Relaxed surfaces of IZnGaO6 (P321)

Miller indices refer to the conventional cell with roughly a = 8.5 Å, c = 4.6 Å. A slab's termination, or an adsorbate's site, needn't be the most stable one. Unless it was free, the lattice is the bulk crystal's, which may come from another functional.

A (10-12) slab (15 Ga, 15 I, 90 O and 15 Zn atoms), relaxed in r2SCAN+rVV10:
135
Lattice="8.4927 0 0 0 15.4132 0 0 0 24.8447" pbc="T T F"
O 7.445 0.067 7.014
O 1.799 0.6 7.12
O 1.309 9.855 7.073
O 4.033 7.907 7.233
I 0.008 11.165 7.217
O 3.466 14.58 7.23
O 1.165 7.019 7.439
O 3.227 13.379 7.45
O 6.981 7.211 7.554
O 6.644 12.749 7.645
I 0.108 1.332 7.704
Ga 2.379 8.36 7.702
O 5.22 5.096 7.979
Zn 6.764 4.052 8.096
O 8.415 4.905 8.203
O 0.996 12.291 8.17
Zn 2.969 1.545 8.328
O 2.666 4.585 8.268
Ga 5.244 7.127 8.345
O 7.341 10.407 8.481
Zn 6.977 14.414 8.579
O 7.039 2.301 8.673
I 8.354 6.764 8.741
O 4.187 10.986 8.741
O 4.429 2.64 8.824
Ga 5.976 11.705 8.927
O 1.282 2.389 8.982
O 0.018 0.166 9.281
Zn 2.71 12.495 9.325
I 4.088 4.458 9.383
O 0.236 8.42 9.387
Ga 1.208 4.166 9.537
O 5.542 8.743 9.53
O 2.782 8.705 9.583
O 5.547 0.147 9.709
O 2.848 0.128 9.776
O 4.121 6.273 9.889
O 6.96 6.43 9.938
O 1.129 6.072 10.024
Ga 5.906 2.057 10.155
I 4.155 9.756 10.227
Zn 7.462 9.449 10.342
O 7.034 12.993 10.336
O 4.287 13.322 10.401
O 1.285 13.42 10.371
O 5.596 4.012 10.485
O 2.873 3.958 10.728
Ga 1.167 0.031 10.785
O 5.64 10.911 10.795
O 8.332 3.903 10.955
Zn 2.515 7.078 10.989
O 2.894 10.916 10.963
I 4.218 15.154 10.995
O 0.21 10.967 11.06
O 4.432 1.533 11.48
I 0.008 12.771 11.541
O 7.109 1.635 11.648
Zn 6.905 5.345 11.559
O 1.312 1.722 11.683
O 4.147 8.751 11.784
Ga 5.484 12.624 11.813
O 1.307 8.562 12.005
O 7.105 8.585 12.075
O 8.401 14.575 12.06
O 2.79 14.854 12.15
O 5.465 14.534 12.261
Zn 3.076 2.749 12.422
I 8.408 2.749 12.422
Ga 1.675 10.456 12.422
O 5.465 6.377 12.584
O 2.79 6.057 12.694
O 8.401 6.336 12.785
O 1.307 12.349 12.84
O 7.105 12.327 12.77
Ga 5.484 8.287 13.031
O 4.147 12.16 13.06
O 1.312 3.776 13.161
O 7.109 3.864 13.197
Zn 6.905 0.154 13.286
I 0.008 8.14 13.303
O 4.432 3.965 13.365
I 4.218 5.757 13.849
O 0.21 9.944 13.785
O 8.332 1.595 13.889
O 2.894 9.995 13.882
Zn 2.515 13.833 13.855
O 5.64 10.001 14.05
O 2.873 1.54 14.116
Ga 1.167 5.468 14.06
O 5.596 1.486 14.359
O 4.287 7.589 14.443
O 1.285 7.491 14.473
O 7.034 7.918 14.508
Zn 7.462 11.463 14.503
I 4.155 11.155 14.618
Ga 5.906 3.441 14.69
O 1.129 14.839 14.82
O 6.96 14.482 14.906
O 4.121 14.639 14.956
O 2.848 5.37 15.069
O 5.547 5.351 15.135
Ga 1.208 1.333 15.307
O 2.782 12.206 15.261
O 5.542 12.168 15.314
I 4.088 1.04 15.462
Zn 2.71 8.416 15.519
O 0.236 12.491 15.457
O 0.018 5.332 15.564
O 1.282 3.11 15.862
Ga 5.976 9.207 15.917
O 4.429 2.859 16.021
O 4.187 9.925 16.103
I 8.354 14.148 16.104
O 7.039 3.197 16.171
Zn 6.977 6.497 16.266
O 7.341 10.504 16.364
Zn 2.969 3.953 16.517
Ga 5.244 13.785 16.5
O 8.415 0.593 16.642
O 2.666 0.913 16.576
Zn 6.764 1.447 16.749
O 0.996 8.62 16.675
O 5.22 0.402 16.866
I 0.108 4.166 17.141
Ga 2.379 12.551 17.143
O 6.644 8.162 17.199
O 6.981 13.7 17.291
O 3.227 7.533 17.394
O 1.165 13.892 17.405
O 3.466 6.331 17.615
I 0.008 9.746 17.628
O 4.033 13.004 17.612
O 1.799 4.898 17.725
O 7.445 5.431 17.83
O 1.309 11.056 17.772

A (10-11) slab (9 Ga, 9 I, 54 O and 9 Zn atoms), relaxed in r2SCAN+rVV10 with the first 33 atoms held:
81
Lattice="8.4927 0 0 4.2464 8.6765 0 0 0 25.9978" pbc="T T F"
O 8.43 4.128 10.858
O 5.616 8.048 11.042
O 2.89 4.181 11.138
Ga 5.944 6.105 11.096
O 11.383 8.029 11.054
O 5.616 4.161 11.15
O 8.43 8.081 11.334
Zn 2.68 0.949 11.608
O 1.233 2.191 12.262
Ga 9.767 4.234 12.267
O 4.233 2.17 12.396
I 4.246 4.057 12.446
O 7.038 1.866 12.465
O 4.468 5.919 12.495
O 9.866 6.158 12.538
O 7.183 6.065 12.596
I 8.493 7.325 13.047
Zn 11.626 7.325 13.047
O 7.183 8.586 13.498
O 0.222 0.056 13.598
I 8.493 1.917 13.647
O 2.792 4.108 13.628
O 9.866 8.493 13.556
O 8.479 3.805 13.697
Ga 5.521 1.741 13.827
O 5.48 3.783 13.832
Zn 6.926 5.026 14.486
O 8.43 6.57 14.76
O 1.37 1.814 14.944
O 7.137 1.794 14.956
O 11.383 6.622 15.039
Ga 5.944 8.546 14.998
O 5.616 6.603 15.052
O 5.74 5.561 6.842
O 5.504 2.067 7.094
O 2.789 1.755 7.271
Ga 5.781 3.929 7.497
O 8.355 5.692 7.476
Zn 6.723 6.94 7.773
O 5.485 8.439 8.322
I 4.254 1.649 8.419
O 8.517 8.447 8.36
Ga 1.427 1.8 8.605
O 4.307 3.581 8.642
O 9.856 3.727 8.577
O 11.306 8.053 8.551
O 7.194 3.589 8.715
I 8.487 4.91 9.113
Zn 3.063 4.929 9.307
O 7.18 6.148 9.671
O 9.882 6.057 9.655
O 4.501 6.263 9.657
I 4.22 8.131 9.71
O 5.517 1.387 9.806
O 8.492 1.37 9.773
O 2.898 1.665 9.786
Ga 9.778 8.022 9.833
Zn 6.936 2.589 10.577
O 4.297 1.844 15.301
Zn 2.758 3.293 15.5
O 9.797 4.534 16.211
Ga 9.801 6.697 16.213
O 7.092 4.258 16.286
O 4.275 4.606 16.327
I 4.224 6.512 16.385
O 7.217 8.473 16.363
O 4.496 8.38 16.476
O 9.871 8.616 16.59
Zn 7.303 1.077 16.819
I 4.164 1.109 17.072
O 2.947 2.413 17.365
Ga 5.631 4.118 17.545
I 8.487 4.198 17.523
O 11.309 6.546 17.543
O 8.627 2.376 17.553
O 8.571 6.154 17.639
O 5.609 2.222 17.687
O 5.491 6.196 17.81
Zn 7.048 7.347 18.024
O 3.885 0.199 18.656
O 7.095 4.272 18.808

A (01-11) slab (9 Ga, 9 I, 54 O and 9 Zn atoms), relaxed in r2SCAN+rVV10 with the first 32 atoms held:
81
Lattice="8.4927 0 0 -4.2464 8.6765 0 0 0 25.9185" pbc="T T F"
O 4.025 2.561 10.975
Zn 1.566 4.742 11.042
O 1.31 2.587 11.15
O 7.12 2.494 11.208
O 1.455 6.747 11.218
O -1.233 6.422 11.422
O 4.26 6.552 11.461
Ga 2.972 8.026 11.701
I 0 7.788 11.781
O 5.602 0.342 12.242
O 2.877 0.322 12.255
O 0.063 0.571 12.412
I 0 2.442 12.481
Zn 5.36 2.442 12.481
O 0.063 4.313 12.55
O 5.602 4.541 12.72
O 2.877 4.561 12.707
I 4.246 5.772 13.181
Ga -1.274 5.534 13.261
O 0.014 7.008 13.501
O 3.013 7.138 13.54
O -2.792 6.813 13.744
O 1.31 2.297 13.812
O 7.12 2.389 13.754
Zn 1.566 0.142 13.92
O 4.025 2.323 13.987
Ga 2.549 3.663 14.432
O 4.025 5.003 14.877
Zn 1.566 7.183 14.944
O 5.701 0.512 15.12
O -1.373 4.936 15.11
O 1.31 5.029 15.052
O 1.143 0.502 7.082
O 1.473 4.358 7.175
O 6.945 0.136 7.374
Zn 1.437 2.424 7.489
O -1.196 3.951 7.461
O 4.123 4.105 7.576
I -0.092 5.332 7.932
Ga 2.954 5.577 7.994
O 1.349 6.625 8.153
O -1.321 6.607 8.271
O 4.339 6.833 8.257
I 8.445 0.057 8.412
O -0.001 1.929 8.803
O 2.879 2.09 8.817
O 5.57 2.107 8.784
Zn 1.262 8.666 8.777
I 4.239 3.332 9.273
Ga -1.333 3.101 9.387
O 0.054 4.568 9.607
O 2.991 4.709 9.705
O -2.917 8.508 9.745
O 5.695 4.411 9.799
O 2.953 8.547 9.873
Zn -2.695 6.465 9.98
O -0.219 8.55 10.065
Ga 2.497 1.185 10.531
O 3.017 0.214 15.226
O 0.105 0.337 15.442
Ga 7.241 1.745 15.637
I 4.283 1.564 15.695
O 2.89 2.78 16.125
O 5.635 2.759 16.147
O 0.067 3.008 16.279
I -0.037 4.899 16.424
O 2.918 6.982 16.44
O 0.106 6.792 16.531
Zn 5.422 4.793 16.585
O -2.893 7.005 16.743
Ga -1.325 8.022 16.927
I 4.168 8.222 17.192
O 4.132 0.772 17.376
O 7.266 0.93 17.477
Zn 1.534 2.455 17.475
O -1.331 4.845 17.673
O 1.361 4.649 17.755
O 1.456 0.544 17.856
Ga 2.941 5.717 17.869
O 4.154 4.455 17.954
O 3.76 7.277 18.744

A (10-10) slab (6 Ga, 6 I, 36 O and 6 Zn atoms), relaxed in r2SCAN+rVV10:
54
Lattice="4.6029 0 0 0 8.4927 0 0 0 28.4737" pbc="T T F"
O 1.684 7.408 6.834
O 1.916 4.095 6.943
O 1.179 1.448 7.419
Zn 2.392 5.691 7.61
I 2.047 0.062 8.189
Ga 2.198 2.97 8.265
O 3.292 1.333 8.766
O 3.144 7.134 8.872
O 3.578 4.25 8.979
O 1.153 5.542 9.717
O 1.047 8.291 9.697
O 1.071 2.831 9.833
I 0.032 4.264 10.485
Ga 2.301 6.759 10.629
Zn 4.544 1.187 10.657
O 3.571 2.887 11.275
O 3.611 5.581 11.369
O 3.337 8.291 11.443
O 1.063 4.308 12.076
O 1.306 1.364 12.24
O 1.299 7.134 12.26
Ga 2.305 2.991 12.732
I 2.35 0.011 13.036
Zn 0.003 5.795 13.256
O 3.393 1.459 13.593
O 3.288 4.271 13.865
O 3.387 7.267 13.977
O 1.216 3.021 14.496
O 1.315 0.024 14.609
O 1.209 5.706 14.88
Zn 4.6 1.549 15.218
I 2.253 4.257 15.438
Ga 2.298 7.237 15.741
O 3.304 2.888 16.213
O 3.297 5.611 16.234
O 3.54 0.062 16.398
O 1.265 4.045 17.031
O 0.992 1.335 17.105
O 1.032 7.133 17.198
Ga 2.302 2.513 17.844
Zn 0.059 5.434 17.816
I 4.571 0.017 17.988
O 3.532 7.078 18.641
O 3.45 1.295 18.756
O 3.556 4.045 18.777
O 1.025 0.004 19.495
O 1.459 2.888 19.602
O 1.311 5.58 19.708
Ga 2.405 7.216 20.209
I 2.556 4.309 20.285
Zn 2.211 1.444 20.864
O 3.423 5.694 21.055
O 2.687 8.341 21.531
O 2.919 3.161 21.64

A (10-12) slab (24 Ga, 24 I, 144 O and 24 Zn atoms), relaxed in r2SCAN+rVV10 with the first 78 atoms held:
216
Lattice="8.4927 0 0 0 15.4132 0 0 0 31.4339" pbc="T T F"
O 5.48 6.375 12.559
O 2.792 6.009 12.674
O 8.479 6.32 12.684
O 1.37 12.35 12.862
O 7.137 12.328 12.869
Ga 5.521 8.349 13.081
Zn 6.926 0.16 13.233
O 1.373 3.75 13.211
O 7.183 3.854 13.178
I 0 8.133 13.21
O 4.183 12.307 13.153
O 4.468 3.97 13.312
O 0.222 9.922 13.729
I 4.246 5.759 13.831
O 5.619 10.142 13.83
Zn 2.68 13.732 13.809
O 8.43 1.585 13.888
O 2.936 10.038 13.863
Ga 1.274 5.543 13.96
O 5.616 1.542 14.179
O 2.89 1.565 14.172
O 4.233 7.572 14.357
O 7.038 7.883 14.367
O 1.233 7.517 14.482
Ga 5.944 3.436 14.619
I 4.246 11.143 14.619
Zn 7.379 11.143 14.619
O 1.233 14.769 14.756
O 7.038 14.403 14.87
O 4.233 14.714 14.881
O 2.89 5.308 15.065
O 5.616 5.331 15.058
Ga 1.274 1.33 15.278
O 8.43 5.288 15.349
I 4.246 1.114 15.407
Zn 2.68 8.554 15.429
O 5.619 12.144 15.407
O 2.936 12.248 15.374
O 0.222 12.364 15.508
O 4.468 2.902 15.926
O 1.373 3.123 16.027
Zn 6.926 6.713 16.005
I 0 14.153 16.027
O 7.183 3.018 16.06
O 4.183 9.979 16.085
Ga 5.521 13.937 16.156
O 1.37 9.936 16.376
O 7.137 9.958 16.369
O 8.479 0.553 16.553
O 2.792 0.864 16.563
O 5.48 0.498 16.678
I 0 4.124 16.815
Zn 3.133 4.124 16.815
Ga 1.698 11.83 16.815
O 5.48 7.749 16.952
O 2.792 7.383 17.067
O 8.479 7.694 17.077
O 1.37 13.724 17.255
O 7.137 13.702 17.262
Ga 5.521 9.724 17.474
O 4.183 13.682 17.546
Zn 6.926 1.534 17.625
O 1.373 5.125 17.604
O 7.183 5.229 17.571
I 0 9.508 17.603
O 4.468 5.345 17.705
O 0.222 11.296 18.122
I 4.246 7.133 18.224
O 5.619 11.517 18.223
Zn 2.68 15.107 18.201
O 8.43 2.959 18.281
O 2.936 11.412 18.256
Ga 1.274 6.917 18.352
O 2.89 2.939 18.565
O 5.616 2.917 18.572
O 4.233 8.947 18.75
O 7.038 9.258 18.76
O 1.233 8.892 18.874
O 7.493 0.063 7.025
O 1.842 0.591 7.124
O 1.338 9.882 7.068
O 4.062 7.912 7.214
I 0.043 11.193 7.232
O 3.5 14.556 7.242
O 1.196 7.039 7.405
O 7.016 7.218 7.529
O 3.244 13.364 7.483
I 0.156 1.331 7.703
Ga 2.412 8.375 7.688
O 6.668 12.778 7.685
O 5.268 5.095 7.956
Zn 6.814 4.054 8.086
O 2.716 4.583 8.237
O 8.464 4.91 8.171
O 1.02 12.301 8.217
Zn 3.014 1.54 8.328
Ga 5.281 7.139 8.323
O 7.358 10.427 8.474
Zn 7.023 14.429 8.608
O 7.091 2.307 8.677
I 8.393 6.772 8.713
O 4.476 2.638 8.811
O 4.204 10.996 8.753
Ga 5.982 11.722 8.942
O 1.33 2.394 8.972
O 0.064 0.171 9.294
I 4.135 4.461 9.356
O 0.268 8.429 9.36
Zn 2.725 12.492 9.38
Ga 1.256 4.178 9.506
O 5.572 8.761 9.498
O 2.805 8.726 9.565
O 5.594 0.149 9.708
O 2.889 0.115 9.772
O 4.163 6.275 9.862
O 7.004 6.421 9.908
O 1.183 6.085 9.983
Ga 5.952 2.064 10.15
I 4.188 9.751 10.228
Zn 7.499 9.476 10.303
O 7.057 12.999 10.406
O 4.325 13.32 10.421
O 1.295 13.423 10.425
O 5.643 4.015 10.467
O 2.917 3.967 10.699
Ga 1.209 0.009 10.798
O 5.668 10.918 10.8
O 8.409 3.914 10.956
Zn 2.569 7.08 10.972
O 2.947 10.925 10.992
I 4.261 15.154 10.988
O 0.238 10.982 11.086
O 4.476 1.539 11.463
Zn 6.923 5.355 11.547
O 7.179 1.637 11.643
I 0.021 12.772 11.616
O 1.383 1.721 11.671
O 4.179 8.708 11.753
Ga 5.535 12.611 11.849
O 1.355 8.561 11.974
O 7.114 8.582 11.997
O 8.437 14.589 12.113
O 2.845 14.877 12.16
O 5.509 14.543 12.256
Zn 3.129 2.772 12.392
I 8.485 2.751 12.409
Ga 1.704 10.455 12.418
Ga 5.951 4.812 19.016
I 4.239 12.516 19.025
Zn 7.375 12.495 19.042
O 1.263 0.724 19.178
O 7.091 0.389 19.274
O 4.191 0.678 19.321
O 2.867 6.685 19.437
O 5.601 6.706 19.46
Ga 1.288 2.655 19.585
O 8.426 6.559 19.681
I 4.267 2.495 19.818
O 5.629 13.546 19.763
O 2.932 13.63 19.791
Zn 2.677 9.911 19.887
O 0.229 13.728 19.971
O 4.485 4.285 20.348
I 0.015 0.112 20.446
O 7.193 4.341 20.442
Zn 6.815 8.186 20.462
O 4.163 11.353 20.478
O 1.421 4.349 20.634
Ga 5.456 15.258 20.636
O 7.164 11.3 20.735
O 5.542 1.843 21.009
O 0.078 1.947 21.013
O 2.81 2.267 21.028
O 1.397 11.252 20.967
Zn 3.253 5.791 21.131
I 8.434 5.516 21.206
Ga 1.705 13.203 21.284
O 2.758 8.846 21.526
O 5.429 9.182 21.451
O 8.41 8.991 21.572
O 1.348 15.117 21.726
O 7.135 15.152 21.662
O 1.326 6.506 21.936
O 7.051 6.541 21.869
Ga 5.503 11.089 21.928
Zn 6.971 2.774 22.054
O 4.515 6.838 22.074
I 8.382 10.806 22.078
O 4.311 15.096 22.14
Ga 1.736 3.544 22.492
O 5.576 12.873 22.462
O 0.229 12.629 22.623
O 8.451 4.27 22.681
I 4.147 8.495 22.721
Zn 2.777 0.837 22.826
O 2.845 12.96 22.757
O 3.112 4.839 22.96
Ga 1.035 8.128 23.111
Zn 7.261 13.727 23.106
O 5.267 2.966 23.217
O 6.963 10.684 23.197
O 4.217 10.357 23.263
Zn 2.567 11.213 23.348
O 1.022 10.171 23.478
O 2.421 2.488 23.749
Ga 6.659 6.892 23.746
I 4.402 13.936 23.731
O 2.77 8.048 23.905
O 7.49 1.903 23.951
O 5.443 8.228 24.029
O 7.746 0.71 24.192
I 4.29 4.074 24.202
O 8.308 7.354 24.22
O 6.088 14.675 24.31
O 5.585 5.385 24.366
O 3.247 15.203 24.409
